Relaxed surfaces of Sr2NiZn (R3m)

Miller indices refer to the conventional cell with roughly a = 4.2 Å, c = 23.6 Å. A slab's termination, or an adsorbate's site, needn't be the most stable one. Unless it was free, the lattice is the bulk crystal's, which may come from another functional.

A (0001) slab (2 Ni, 4 Sr and 2 Zn atoms), relaxed in r2SCAN+rVV10 with the first 2 atoms held:
8
Lattice="4.2385 0 0 -2.1192 3.6706 0 0 0 27.3815" pbc="T T F"
Sr 0 0 11.78
Sr 0 2.447 15.602
Sr 0 0 7.747
Ni 2.119 1.224 9.675
Zn 0 2.447 9.731
Ni 0 0 17.699
Zn 2.119 1.224 17.651
Sr 0 2.447 19.633
